Relaxed point defects in La2Ti2O7 (Cmc21)

Each is one defect in a periodic cell, named by the atoms that it adds and removes. Nearby atoms may have rearranged, and its site needn't be the most stable one. Unless it was free, the lattice is the bulk crystal's, which may come from another functional.

One O vacancy (La16O55Ti16, charge +2), loosely relaxed in r2SCAN:
87
Lattice="7.8168 0 5.5811 -7.8168 0 5.5811 1.9542 -12.7962 0" pbc="T T T"
O 0.251 -7.175 1.037
O 0.251 -12.563 1.313
O 3.671 -12.583 1.323
O 0.356 -9.858 1.64
O 3.546 -9.85 1.648
O 1.807 -2.46 1.662
O -1.839 -2.405 1.664
O 3.847 -3.984 2.325
La -1.919 -7.497 2.361
Ti -1.911 -4.126 2.565
La 1.978 -7.959 2.681
La -0.016 -1.217 2.737
Ti 0.009 -11.273 2.755
Ti 3.889 -11.256 2.759
La 3.935 -1.385 2.757
Ti 1.986 -3.943 2.937
O 0.029 -3.894 2.992
O 1.958 -11.569 3.183
O 2.023 -5.642 3.641
O -1.988 -5.526 3.816
O 5.767 -5.498 3.817
O -3.764 -7.577 3.917
O -0.114 -7.57 3.991
O 4.04 -7.602 3.979
O -5.653 -0.259 4.074
O 2.175 -0.266 4.077
O -2.16 -0.224 4.083
O 5.632 -0.189 4.103
O 2.339 -2.992 4.446
O -2.304 -2.92 4.406
O 5.498 -2.876 4.351
O -3.776 -10.403 4.465
O -0.156 -10.403 4.479
O 4.064 -10.413 4.49
O 7.691 -10.372 4.462
O -5.526 -2.993 4.471
La 7.742 -5.277 5.026
La 0.004 -5.368 5.138
La -3.836 -5.051 5.128
O 1.966 -8.846 5.206
O 0.016 -1.393 5.323
Ti -3.935 -8.568 5.401
Ti 3.929 -8.647 5.442
Ti 7.822 -8.609 5.423
La 3.902 -5.191 5.356
Ti -0.056 -8.677 5.459
Ti -5.856 -1.561 5.533
Ti -1.967 -1.518 5.517
Ti 5.818 -1.525 5.516
La -1.976 -11.53 5.563
La 5.891 -11.488 5.583
La -5.863 -11.326 5.574
La 1.939 -11.305 5.606
Ti 1.946 -1.397 5.623
O -1.985 -8.868 5.849
O 5.9 -8.864 5.866
O -3.916 -1.195 5.929
O 3.908 -1.183 5.957
O -4.132 -7.13 6.59
O 1.85 -5.167 6.649
O 0.083 -7.28 6.671
O 3.827 -7.218 6.662
O -1.884 -5.266 6.691
O 5.985 -5.258 6.707
O 3.682 -12.62 6.824
O 0.208 -12.593 6.891
O 0.37 -9.892 7.203
O 3.562 -9.898 7.224
O -1.836 -2.401 7.239
O 1.847 -2.402 7.291
La -2.016 -7.472 7.926
O 5.86 -11.451 8.123
O -1.956 -11.434 8.115
Ti 1.915 -4.19 8.142
Ti -2.016 -4.127 8.115
O 3.917 -4.026 8.074
La 1.96 -7.809 8.191
Ti 0.012 -11.277 8.338
Ti 3.888 -11.27 8.374
La 3.906 -1.498 8.394
La -0.016 -1.307 8.378
O -0.011 -3.928 8.542
O 1.964 -11.627 8.722
O 1.991 -5.611 9.436
O -0.156 -7.516 9.545
O 1.958 -8.851 10.694
O -0.01 -1.392 10.915

One La vacancy (La15O56Ti16, charge -3), loosely relaxed in r2SCAN:
87
Lattice="7.8168 0 5.5811 -7.8168 0 5.5811 1.9542 -12.7962 0" pbc="T T T"
O 0.003 -1.244 0.33
O -0.122 -7.152 0.986
O 2.087 -5.217 1.14
O -0.374 -9.832 1.68
O 2.068 -2.391 1.696
La 1.931 -7.432 2.296
O -0.001 -3.958 2.382
La -1.936 -7.85 2.495
Ti -1.948 -4.167 2.574
Ti 1.984 -4.107 2.603
O 1.956 -11.447 2.743
Ti 0.023 -11.274 2.709
Ti 3.873 -11.294 2.702
La -0.007 -1.427 2.766
La 3.919 -1.226 2.78
O 3.905 -3.907 3.036
O -1.942 -11.589 3.19
O 5.862 -11.578 3.176
O 0.125 -7.731 3.811
O -1.839 -5.633 3.778
O 5.953 -5.627 3.784
O 1.838 -5.521 3.839
O -4.01 -7.587 3.926
O 3.795 -7.572 3.921
O -1.727 -0.274 4.103
O 1.736 -0.251 4.104
O -3.996 -10.374 4.441
O 1.555 -2.925 4.443
O 0.101 -10.439 4.518
O 3.805 -10.415 4.49
O -1.554 -2.96 4.477
O 6.25 -2.957 4.482
La -3.878 -5.39 5.094
La 3.918 -5.344 5.095
O -1.927 -8.831 5.272
O 5.852 -8.832 5.265
Ti -0.016 -8.634 5.345
Ti 7.854 -8.648 5.338
La 7.792 -4.977 5.337
La -0.015 -4.934 5.338
Ti -4.034 -8.732 5.393
Ti 3.891 -8.684 5.384
O -3.889 -1.427 5.353
O 3.894 -1.435 5.352
La 1.945 -11.54 5.549
Ti -5.931 -1.452 5.526
Ti 5.93 -1.474 5.538
La -1.967 -11.323 5.609
La 5.905 -11.322 5.599
Ti -1.955 -1.523 5.562
Ti 1.96 -1.505 5.555
O 1.957 -8.903 5.809
O -5.88 -8.698 5.769
O 0.006 -1.183 5.999
O -0.072 -7.143 6.549
O -3.791 -7.278 6.625
O 3.996 -7.266 6.622
O -2.084 -5.092 6.641
O 5.716 -5.094 6.634
O 2.082 -5.209 6.73
O -0.261 -12.562 6.858
O 4.186 -12.588 6.861
O -3.601 -12.631 6.959
O 7.507 -12.617 6.961
O -3.547 -9.867 7.221
O 4.249 -9.887 7.238
O -0.315 -9.833 7.276
O -2.064 -2.371 7.325
O 2.074 -2.39 7.302
O 5.757 -2.379 7.302
La 1.936 -7.476 7.885
O 1.963 -11.515 8.048
La -1.934 -7.832 8.045
O -0.003 -3.962 7.99
Ti -1.944 -4.163 8.168
Ti 1.988 -4.119 8.209
Ti 0.021 -11.251 8.411
Ti 3.891 -11.284 8.387
La -0.008 -1.411 8.428
La 3.922 -1.234 8.363
O 3.915 -3.916 8.622
O 0.099 -7.681 9.41
O 1.85 -5.537 9.426
O -1.87 -0.301 9.603
O 1.871 -0.285 9.598
O 0.094 -10.382 10.05
O 1.565 -2.924 10.03

One interstitial O atom (La16O57Ti16, charge -2), loosely relaxed in r2SCAN:
89
Lattice="7.8168 0 5.5811 -7.8168 0 5.5811 1.9542 -12.7962 0" pbc="T T T"
O 0.092 -7.164 1.021
O 2.028 -5.112 0.963
O -0.007 -12.509 1.383
O 3.71 -12.441 1.417
O 1.907 -2.354 1.732
O -1.846 -2.347 1.717
O 0.378 -9.804 1.777
O 3.472 -9.785 1.781
La -1.94 -7.477 2.299
La 1.956 -7.784 2.48
Ti 1.953 -4.195 2.485
Ti -1.922 -4.136 2.5
O 0.041 -4.063 2.572
O -1.954 -11.249 2.75
Ti 3.882 -11.251 2.818
Ti 0.014 -11.221 2.846
O 3.903 -3.916 2.851
La 3.902 -1.462 3.006
La 0.017 -1.398 2.977
O 1.89 -11.672 3.237
O 1.947 -5.634 3.726
O -1.953 -5.538 3.738
O 5.873 -5.517 3.78
O -3.779 -7.604 3.899
O -0.115 -7.589 3.898
O 4.027 -7.557 3.923
O 2.185 -0.154 4.145
O 5.619 -0.136 4.145
O -5.526 -0.329 4.192
O -2.299 -0.303 4.194
O -1.467 -2.968 4.386
O 1.805 -2.867 4.417
O 5.995 -2.835 4.39
O -3.84 -10.42 4.619
O -0.064 -10.404 4.616
O 3.962 -10.383 4.619
O 7.759 -10.377 4.621
La -3.919 -5.122 5.044
O -3.894 -2.638 4.97
La 3.894 -5.224 5.117
La -0.005 -5.057 5.104
La 7.864 -5.087 5.105
O -5.862 -8.764 5.272
O 1.954 -8.758 5.302
Ti -3.904 -8.594 5.394
Ti 0.008 -8.574 5.392
Ti 3.915 -8.609 5.386
Ti 7.826 -8.581 5.366
Ti -5.561 -1.7 5.536
Ti -2.234 -1.67 5.531
O 0.032 -1.07 5.548
O 7.78 -1.071 5.535
La 5.863 -11.492 5.603
Ti 1.861 -1.467 5.601
Ti 5.95 -1.445 5.589
La -1.948 -11.474 5.661
La -5.862 -11.341 5.719
La 1.946 -11.349 5.719
O -1.952 -8.863 5.829
O 5.864 -8.874 5.813
O 3.905 -1.338 5.777
O -3.905 -0.861 6.353
O 1.952 -5.058 6.513
O -3.984 -7.185 6.606
O 3.831 -7.187 6.622
O 0.074 -7.144 6.597
O -2.022 -5.208 6.623
O 5.872 -5.206 6.603
O 3.915 -12.514 6.97
O 0.191 -12.43 6.996
O 3.531 -9.818 7.348
O -1.898 -2.35 7.302
O 1.852 -2.339 7.323
O 0.419 -9.77 7.368
La -1.949 -7.46 7.882
La 1.953 -7.81 8.075
Ti 1.93 -4.176 8.064
Ti -1.941 -4.14 8.092
O -0.029 -4.056 8.161
O 3.913 -3.923 8.197
La 3.908 -1.358 8.234
O -1.958 -11.217 8.294
Ti 0.013 -11.243 8.405
Ti 3.896 -11.23 8.425
La 0.011 -1.398 8.569
O 2.016 -11.667 8.815
O 1.966 -5.649 9.256
O -0.115 -7.561 9.478
O 1.488 -3.011 9.992

One interstitial O atom (La16O57Ti16, charge -1, atomic moments summing to 0.9 μB), loosely relaxed in r2SCAN:
89
Lattice="7.8168 0 5.5811 -7.8168 0 5.5811 1.9542 -12.7962 0" pbc="T T T"
O 0.085 -7.163 1.023
O 2.02 -5.108 0.977
O 3.753 -12.476 1.372
O 0.383 -9.807 1.749
O 3.485 -9.812 1.748
O 1.908 -2.356 1.737
O -1.866 -2.342 1.724
La -1.944 -7.458 2.307
La 1.949 -7.803 2.505
Ti 1.942 -4.198 2.5
Ti -1.925 -4.126 2.544
O 0.03 -4.05 2.58
O -1.955 -11.27 2.732
Ti 3.884 -11.266 2.798
Ti 0.015 -11.221 2.827
O 3.902 -3.92 2.851
La 0.028 -1.389 2.946
La 3.907 -1.476 2.993
O 1.905 -11.67 3.196
O 1.938 -5.64 3.736
O -1.944 -5.524 3.778
O 5.883 -5.524 3.79
O -3.782 -7.583 3.921
O -0.121 -7.588 3.901
O 4.032 -7.563 3.923
O 2.164 -0.179 4.126
O 5.643 -0.158 4.131
O -5.565 -0.291 4.165
O -2.259 -0.27 4.17
O -1.443 -2.934 4.41
O 1.8 -2.876 4.427
O 6.001 -2.842 4.4
O -3.84 -10.415 4.592
O -0.065 -10.402 4.59
O 3.971 -10.394 4.583
O 7.754 -10.38 4.584
O -3.905 -2.502 5.023
La 3.898 -5.257 5.097
La -3.915 -5.194 5.099
La 0.011 -5.068 5.146
La 7.841 -5.095 5.143
O -5.863 -8.772 5.26
O 1.954 -8.775 5.261
Ti -3.902 -8.61 5.402
Ti 0.013 -8.58 5.388
Ti 3.919 -8.622 5.388
Ti 7.822 -8.586 5.373
Ti -5.742 -1.626 5.539
Ti -2.063 -1.598 5.533
La -1.948 -11.46 5.632
La 5.867 -11.49 5.583
Ti 1.879 -1.478 5.599
Ti 5.939 -1.456 5.589
O 0.005 -1.083 5.577
O 7.812 -1.086 5.568
La -5.866 -11.333 5.699
La 1.95 -11.335 5.698
O -1.951 -8.871 5.832
O 5.862 -8.886 5.815
O 3.905 -1.348 5.76
O -3.905 -0.95 6.259
O -3.987 -7.205 6.622
O 3.821 -7.207 6.622
O 0.094 -7.15 6.598
O -2.011 -5.224 6.644
O 5.816 -5.192 6.649
O 2.009 -5.037 6.553
O 3.916 -12.511 6.942
O 7.809 -12.508 6.939
O 0.153 -12.462 6.952
O 0.413 -9.79 7.34
O 3.523 -9.821 7.319
O -1.902 -2.358 7.303
O 1.869 -2.328 7.329
La -1.937 -7.474 7.893
La 1.95 -7.805 8.097
Ti 1.936 -4.162 8.103
Ti -1.931 -4.147 8.106
O -0.019 -4.046 8.161
O -1.956 -11.259 8.271
La 3.909 -1.31 8.252
Ti 0.017 -11.251 8.385
Ti 3.891 -11.23 8.404
O 3.91 -3.854 8.39
La -0.011 -1.389 8.534
O 2.002 -11.667 8.777
O 1.958 -5.632 9.296
O -0.113 -7.564 9.484
O 1.453 -2.972 10.01

One interstitial La atom (La17O56Ti16, charge +3), loosely relaxed in r2SCAN:
89
Lattice="7.8168 0 5.5811 -7.8168 0 5.5811 1.9542 -12.7962 0" pbc="T T T"
O 1.86 -5.033 0.917
O 0.156 -7.281 1.083
O 0.166 -12.61 1.32
O 3.632 -12.626 1.28
O 0.356 -9.935 1.631
O -1.865 -2.446 1.629
O 1.829 -2.373 1.707
O 3.59 -9.931 1.758
La -1.971 -7.507 2.33
O 3.908 -3.938 2.402
Ti -1.909 -4.204 2.532
Ti 2.027 -4.206 2.469
La 1.998 -7.891 2.632
Ti 3.746 -11.49 2.773
Ti -0.009 -11.306 2.809
La 3.859 -1.463 2.832
La -0.045 -1.417 2.801
O -0.01 -3.946 2.914
O 1.909 -11.664 3.183
O 2.09 -5.688 3.674
O 4.178 -7.751 3.845
O -2.037 -5.555 3.802
O 5.792 -5.387 3.761
O -3.779 -7.762 3.85
O -0.141 -7.619 3.965
O 2.092 -0.268 4.076
O -5.615 -0.245 4.096
O -2.214 -0.212 4.105
O 5.721 -0.217 4.067
O 4.13 -10.449 4.444
O 2.247 -2.998 4.426
O -5.495 -2.935 4.414
O -2.283 -2.875 4.369
O 5.477 -2.877 4.379
O -3.792 -10.45 4.543
O -0.128 -10.407 4.512
O 7.579 -10.438 4.452
La 0.087 -5.264 4.976
La 7.824 -5.361 5.087
La -3.97 -4.839 5.131
O -5.877 -8.901 5.193
O 1.962 -8.845 5.222
La 3.9 -5.005 5.241
O -0.005 -1.418 5.348
Ti -3.92 -8.64 5.383
Ti -0.066 -8.657 5.454
Ti 7.862 -8.678 5.501
Ti 3.875 -8.6 5.464
Ti 1.956 -1.603 5.527
Ti -1.962 -1.513 5.531
Ti 5.871 -1.522 5.537
La -1.964 -11.588 5.551
La -5.892 -11.372 5.624
La 2.001 -11.319 5.61
Ti -5.834 -1.557 5.554
La 5.842 -11.632 5.732
O 5.857 -8.917 5.784
O 3.897 -1.224 5.876
O -1.986 -8.892 5.996
O -3.908 -1.217 5.968
O -4.106 -7.135 6.503
O 0.072 -7.208 6.616
O 3.781 -7.166 6.584
O 1.845 -5.089 6.559
O -1.769 -4.805 6.587
O 5.946 -5.302 6.667
O 0.295 -12.545 6.818
O 3.711 -12.55 6.918
O 3.575 -9.861 7.22
O 0.288 -9.9 7.333
O 1.884 -2.394 7.259
O -1.83 -2.2 7.342
La -2.083 -6.764 7.521
O -1.958 -11.595 8.098
Ti 1.961 -4.211 8.087
O 3.896 -4.017 8.063
O 5.861 -11.383 8.185
La 1.916 -7.843 8.17
Ti -1.838 -3.864 8.238
Ti 0.157 -11.493 8.344
Ti 3.921 -11.246 8.376
La 3.922 -1.524 8.38
La 0.141 -1.278 8.379
O 0.03 -3.803 8.608
La -1.927 -9.362 8.707
O 1.994 -11.599 8.767
O 1.98 -5.672 9.285
O -0.242 -7.672 9.522
O -0.001 -1.395 10.923

One interstitial Ti atom (La16O56Ti17, charge +4), relaxed in r2SCAN:
89
Lattice="7.8168 0 5.5811 -7.8168 0 5.5811 1.9542 -12.7962 0" pbc="T T T"
O -0.004 -1.211 0.313
O -0.078 -7.092 0.952
O 2.068 -5.199 1.153
O -0.313 -9.777 1.618
O 2.081 -2.412 1.626
La 1.908 -7.453 2.349
O -0.011 -3.972 2.433
La -1.961 -7.635 2.465
O 1.934 -11.413 2.556
Ti -2.005 -4.147 2.616
Ti 2.025 -4.108 2.632
Ti -0.022 -11.196 2.729
La 3.892 -1.221 2.74
Ti 3.858 -11.335 2.763
La -0.015 -1.444 2.756
O 3.934 -3.903 3.039
O -1.938 -11.575 3.134
O 5.865 -11.528 3.113
O -1.913 -5.585 3.784
O 1.896 -5.513 3.817
O -3.99 -7.577 3.975
O 0.073 -7.553 3.983
O 3.785 -7.572 3.967
O -1.722 -0.18 4.096
O 1.728 -0.195 4.053
O 3.8 -10.386 4.439
O -4.064 -10.327 4.403
O -1.59 -2.874 4.359
O 1.595 -2.867 4.355
O 6.239 -2.936 4.394
O 0.078 -10.328 4.478
La -3.974 -5.405 5.092
La 3.94 -5.415 5.135
O 5.864 -8.795 5.218
La -0.012 -4.91 5.165
O -3.901 -1.34 5.302
O 3.911 -1.33 5.286
Ti 3.844 -8.667 5.437
Ti -0.011 -8.612 5.405
Ti 7.814 -8.567 5.429
La 1.925 -11.527 5.521
O -1.923 -8.819 5.451
Ti -3.912 -8.655 5.472
Ti -5.857 -1.505 5.508
Ti -1.929 -1.492 5.499
Ti 1.939 -1.488 5.501
Ti 5.865 -1.52 5.5
La -5.863 -11.513 5.565
La -1.961 -11.335 5.574
La 5.879 -11.295 5.569
La 7.81 -4.631 5.635
O -5.878 -8.827 5.736
O 1.927 -8.979 5.823
O 0.011 -1.195 5.93
O -2.167 -4.965 6.515
O 2.129 -5.017 6.576
O -3.805 -7.289 6.717
O 3.865 -7.323 6.696
O 5.728 -5.161 6.697
O 4.139 -12.559 6.846
O -0.017 -7.032 6.796
O -3.692 -12.604 6.877
O -0.208 -12.536 6.853
O 7.599 -12.517 6.875
O -3.649 -9.943 7.161
O 4.227 -9.862 7.222
O 5.738 -2.391 7.21
O -0.247 -9.806 7.292
O -2.059 -2.335 7.282
O 2.08 -2.331 7.264
O -0.007 -4.126 7.81
Ti -2.089 -4.089 8.035
O 1.976 -11.273 8.095
Ti 2.117 -4.053 8.06
La 2.113 -8.601 8.18
La -2.1 -8.303 8.199
Ti -0.021 -11.311 8.345
Ti 3.969 -11.34 8.317
Ti 0.074 -6.019 8.336
La 3.959 -1.221 8.324
La 0.006 -1.483 8.382
O 3.9 -3.884 8.622
O -1.577 -5.694 9.176
O 0.13 -7.721 9.332
O 1.615 -5.548 9.285
O -1.717 -0.198 9.625
O 1.735 -0.176 9.64
O 1.575 -2.896 9.95
O 0.156 -10.366 10.041

One interstitial Ti atom (La16O56Ti17, charge +3, atomic moments summing to 0.9 μB), loosely relaxed in r2SCAN:
89
Lattice="7.8168 0 5.5811 -7.8168 0 5.5811 1.9542 -12.7962 0" pbc="T T T"
O -0.005 -1.189 0.334
O -0.076 -7.093 0.947
O 2.079 -5.197 1.152
O -0.32 -9.784 1.624
O 2.077 -2.404 1.629
La 1.907 -7.446 2.337
O -0.015 -3.971 2.437
La -1.956 -7.638 2.457
O 1.937 -11.404 2.553
Ti -2.031 -4.147 2.614
Ti 2.057 -4.103 2.634
Ti -0.022 -11.206 2.734
La 3.9 -1.242 2.749
Ti 3.865 -11.339 2.767
La -0.014 -1.457 2.774
O 3.936 -3.896 3.036
O -1.944 -11.585 3.135
O 5.868 -11.541 3.124
O -1.908 -5.596 3.776
O 1.895 -5.52 3.807
O -3.985 -7.585 3.97
O 0.078 -7.562 3.967
O 3.774 -7.579 3.961
O 1.725 -0.194 4.049
O -1.721 -0.178 4.092
O 3.799 -10.391 4.447
O -4.059 -10.333 4.411
O -1.605 -2.877 4.36
O 1.607 -2.87 4.354
O 6.245 -2.922 4.404
O 0.079 -10.331 4.479
La -3.976 -5.395 5.073
La 3.948 -5.406 5.116
La -0.008 -4.91 5.142
O 5.852 -8.797 5.218
O -3.909 -1.325 5.301
O 3.916 -1.318 5.285
O -1.922 -8.82 5.432
Ti 3.847 -8.666 5.436
Ti -0.009 -8.601 5.405
Ti 7.818 -8.565 5.408
La 1.924 -11.533 5.517
Ti -3.904 -8.656 5.473
Ti -5.865 -1.496 5.517
Ti -1.935 -1.5 5.514
Ti 1.943 -1.497 5.517
Ti 5.87 -1.512 5.507
La -5.867 -11.511 5.568
La -1.954 -11.333 5.577
La 5.878 -11.298 5.577
La 7.813 -4.651 5.638
O -5.869 -8.833 5.736
O 1.925 -8.988 5.826
O 0.008 -1.199 5.917
O -2.147 -4.97 6.499
O 2.12 -5.026 6.551
O -3.802 -7.287 6.713
O 3.865 -7.324 6.696
O 5.721 -5.163 6.694
O 4.125 -12.553 6.843
O -0.016 -7.05 6.762
O -3.689 -12.592 6.873
O -0.201 -12.528 6.851
O 7.597 -12.516 6.874
O -3.631 -9.936 7.174
O 4.232 -9.858 7.232
O 5.737 -2.387 7.212
O -0.265 -9.81 7.294
O -2.071 -2.324 7.274
O 2.091 -2.329 7.256
O -0.003 -4.053 7.824
Ti -2.025 -4.122 8.04
O 1.973 -11.256 8.095
Ti 2.05 -4.097 8.065
La 2.109 -8.584 8.177
La -2.09 -8.265 8.211
Ti -0.023 -11.311 8.347
Ti 3.966 -11.342 8.323
Ti 0.075 -6.015 8.307
La 3.948 -1.25 8.337
La 0.006 -1.487 8.371
O 3.896 -3.891 8.617
O -1.613 -5.693 9.213
O 0.131 -7.737 9.326
O 1.629 -5.549 9.339
O -1.704 -0.193 9.624
O 1.718 -0.169 9.637
O 0.149 -10.37 10.049
O 1.569 -2.877 9.964

O in place of one La atom (La15O57Ti16, charge +1, atomic moments summing to 1.7 μB), loosely relaxed in r2SCAN:
88
Lattice="7.8168 0 5.5811 -7.8168 0 5.5811 1.9542 -12.7962 0" pbc="T T T"
O 0.004 -1.241 0.181
O -0.198 -7.115 1.156
O 2.063 -5.267 1.153
O -0.337 -9.847 1.627
O 2.048 -2.402 1.632
O -0.001 -3.967 2.387
La 1.943 -7.439 2.504
Ti -1.953 -4.176 2.553
Ti 1.96 -4.128 2.576
O 1.956 -11.431 2.722
Ti 0.032 -11.272 2.711
Ti 3.875 -11.294 2.711
La -2.01 -7.905 2.746
La -0.001 -1.442 2.73
La 3.877 -1.298 2.786
O 3.911 -3.876 3.002
O -2.01 -11.525 3.163
O 5.932 -11.522 3.171
O -1.905 -5.637 3.749
O 5.953 -5.618 3.762
O 1.877 -5.503 3.845
O 0.08 -7.613 4.017
O 3.826 -7.589 4.037
O -4.059 -7.554 4.062
O -1.736 -0.269 4.075
O 1.744 -0.237 4.078
O -1.581 -2.964 4.415
O 1.581 -2.905 4.372
O 0.071 -10.428 4.491
O 3.841 -10.419 4.473
O 6.211 -2.9 4.45
O -2.051 -8.952 5.129
O 5.983 -8.95 5.147
La 3.935 -5.35 5.119
La -3.91 -5.264 5.1
La -0.042 -5.151 5.298
La 7.795 -5.017 5.317
O -3.878 -1.423 5.331
O 3.889 -1.416 5.335
La 1.947 -11.552 5.42
Ti -0.013 -8.678 5.468
Ti 3.875 -8.719 5.497
Ti -1.9 -1.586 5.529
Ti 1.902 -1.557 5.52
Ti -5.811 -1.46 5.514
Ti 5.82 -1.474 5.522
La -2.018 -11.358 5.556
La 5.933 -11.346 5.569
Ti -3.97 -8.557 5.633
Ti 7.869 -8.5 5.616
O 1.954 -8.902 5.814
O -5.862 -8.569 6.004
O 0.002 -1.183 5.956
O -2.073 -5.014 6.582
O 5.734 -5.037 6.584
O 4.054 -7.322 6.703
O -0.15 -7.248 6.677
O 2.049 -5.283 6.721
O 4.211 -12.574 6.798
O -0.295 -12.546 6.786
O -3.695 -7.214 6.767
O 7.517 -12.604 6.943
O -3.597 -12.636 6.952
O -3.559 -9.907 7.158
O 4.239 -9.92 7.241
O 5.79 -2.357 7.246
O -0.322 -9.879 7.275
O 2.062 -2.369 7.268
O -2.05 -2.329 7.31
O 1.959 -11.642 7.924
La 1.94 -7.496 7.995
O 0 -3.948 8.038
Ti -1.969 -4.168 8.136
Ti 1.96 -4.137 8.138
Ti 0.011 -11.426 8.207
Ti 3.896 -11.445 8.212
La -1.875 -7.92 8.355
La 3.956 -1.298 8.356
La -0.004 -1.473 8.451
O 3.91 -3.871 8.563
O 1.868 -5.495 9.403
O 0.165 -7.628 9.607
O -1.881 -0.214 9.593
O 1.893 -0.192 9.611
O 0.83 -10.376 10.037
O 3.078 -10.348 10.003
O 1.623 -2.872 10.005
O 1.962 -10.948 10.528

O in place of one La atom (La15O57Ti16, charge +3), loosely relaxed in r2SCAN:
88
Lattice="7.8168 0 5.5811 -7.8168 0 5.5811 1.9542 -12.7962 0" pbc="T T T"
O -0.007 -1.281 0.313
O 1.849 -5.204 1.1
O 1.529 -6.652 1.281
O 2.078 -2.503 1.565
O 2.546 -7.201 2.013
Ti -1.915 -4.214 2.501
O 1.919 -11.345 2.565
O -0.032 -3.962 2.731
Ti 3.887 -11.242 2.758
La -2.071 -7.724 2.752
Ti 1.994 -4.151 2.828
La 0.045 -1.52 2.761
La 3.833 -1.318 2.796
Ti 0.004 -11.519 2.902
O 3.898 -3.948 2.952
O -1.955 -11.67 3.058
O 5.841 -11.673 3.138
O 5.94 -5.602 3.698
O -2.024 -5.589 3.785
O -0.006 -7.473 3.983
O 1.941 -5.493 3.956
O -1.718 -0.199 3.977
O -4.11 -7.535 4.067
O 1.662 -0.148 4.1
O 4.26 -7.684 4.227
O 1.773 -2.777 4.26
O -3.988 -10.4 4.445
O 0.029 -10.371 4.441
O -1.919 -2.894 4.375
O 6.141 -2.925 4.39
O 3.88 -10.384 4.515
O 7.844 -10.382 4.474
La -3.977 -5.132 5.018
La 4.003 -5.503 5.159
La -0.063 -5.254 5.22
Ti 8.066 -8.805 5.338
O -2.033 -8.724 5.301
Ti -0.023 -8.586 5.336
O -3.939 -1.224 5.322
Ti -3.976 -8.756 5.418
O 3.898 -1.257 5.366
La -5.857 -11.637 5.537
Ti -5.883 -1.54 5.529
Ti 1.917 -1.46 5.527
Ti 5.866 -1.531 5.509
La 1.943 -11.521 5.573
La 5.822 -11.44 5.611
La -1.99 -11.338 5.613
Ti 3.722 -8.739 5.588
Ti -1.991 -1.565 5.562
O -5.827 -9.122 5.77
O 1.896 -8.919 5.813
O -0.062 -1.254 5.839
O 6.216 -8.782 6.041
O 1.996 -5.317 6.649
O 5.999 -5.301 6.64
O -2.154 -5.235 6.582
O -4.088 -7.204 6.748
O -0.1 -7.22 6.65
O -0.19 -12.552 6.812
O 4.019 -12.62 6.84
O 7.689 -12.458 6.811
O 3.905 -7.316 6.802
O -3.778 -12.595 6.9
O 7.138 -9.463 7.038
O 4.167 -9.976 7.165
O -3.507 -9.9 7.181
O -0.419 -9.879 7.247
O -2.144 -2.393 7.232
O 2.02 -2.407 7.19
O 5.763 -2.4 7.233
La -1.976 -7.777 8.04
La 1.856 -7.487 7.99
Ti -2.039 -4.223 8.045
Ti 1.957 -4.173 8.017
O -0.055 -3.966 8.046
O 1.917 -11.413 8.136
Ti 3.884 -11.361 8.332
Ti -0.066 -11.321 8.274
La -0.036 -1.486 8.328
O 3.877 -3.969 8.367
La 3.87 -1.433 8.389
O 1.844 -5.506 9.344
O -1.729 -0.224 9.649
O 1.671 -0.202 9.632
O 0.02 -7.563 9.667
O 1.72 -2.898 9.913
La -0.064 -4.8 10.557

O in place of one La atom (La15O57Ti16, charge -1), loosely relaxed in r2SCAN:
88
Lattice="7.8168 0 5.5811 -7.8168 0 5.5811 1.9542 -12.7962 0" pbc="T T T"
O 0.038 -1.314 0.248
O -0.174 -7.094 1.009
O 2.074 -5.241 1.148
O 2.102 -2.412 1.623
O -2.056 -2.198 1.711
O -0.313 -9.658 1.807
O 0.005 -3.918 2.346
La 1.923 -7.428 2.369
Ti -1.963 -4.128 2.592
Ti 1.977 -4.103 2.593
Ti 3.876 -11.296 2.7
La -1.964 -7.873 2.693
La 0.029 -1.406 2.735
O 1.984 -11.429 2.777
Ti 0.054 -11.13 2.791
La 3.919 -1.269 2.758
O -1.789 -11.676 2.922
O 3.931 -3.903 3.004
O 5.898 -11.56 3.219
O -1.852 -5.612 3.737
O 5.999 -5.65 3.763
O 1.858 -5.488 3.84
O -4.03 -7.558 3.999
O 0.13 -7.599 3.965
O 3.784 -7.569 3.983
O -1.703 -0.261 4.05
O 1.78 -0.199 4.11
O -3.923 -10.319 4.362
O -1.573 -2.952 4.407
O 6.243 -2.992 4.438
O 1.624 -2.869 4.354
O 0.088 -10.402 4.521
O 3.798 -10.387 4.462
O 8.032 -10.641 4.794
La -3.898 -5.382 5.112
La 3.948 -5.361 5.097
O 5.903 -8.919 5.189
O -1.906 -8.83 5.238
La -0.018 -5.063 5.346
O -3.854 -1.384 5.339
La 7.79 -4.906 5.38
O 3.943 -1.308 5.378
La 1.955 -11.545 5.502
La -2.034 -11.345 5.507
Ti -4.059 -8.722 5.486
Ti 3.854 -8.688 5.459
Ti -0.045 -8.591 5.454
Ti 7.8 -8.592 5.508
Ti -1.925 -1.554 5.517
Ti 1.956 -1.507 5.534
Ti 5.935 -1.518 5.458
Ti -5.923 -1.45 5.527
La 5.715 -11.359 5.656
O 8.842 -11.447 5.676
O 1.967 -8.892 5.849
O -5.876 -8.711 5.857
O 0.006 -1.197 5.934
O 7.931 -12.267 6.507
O -2.082 -5.063 6.597
O 5.71 -4.948 6.594
O -3.773 -7.302 6.694
O 4.077 -7.293 6.677
O -0.105 -7.164 6.67
O 2.087 -5.283 6.721
O -0.259 -12.512 6.828
O 4.059 -12.626 6.87
O -3.576 -12.639 6.964
O -3.507 -9.908 7.169
O 4.231 -9.947 7.175
O 2.106 -2.443 7.212
O -0.333 -9.862 7.331
O -2.039 -2.365 7.28
O 0.017 -3.959 7.95
La 1.948 -7.503 7.962
O 1.936 -11.477 8.067
Ti -1.956 -4.188 8.148
La -1.935 -7.919 8.213
Ti 1.95 -4.158 8.166
Ti -0.047 -11.377 8.315
Ti 3.789 -11.316 8.386
La 0.03 -1.454 8.368
La 3.858 -1.353 8.439
O 3.927 -3.908 8.594
O 1.818 -5.526 9.428
O 0.157 -7.876 9.456
O -1.829 -0.398 9.463
O 1.939 -0.192 9.604
O 1.67 -2.845 9.912
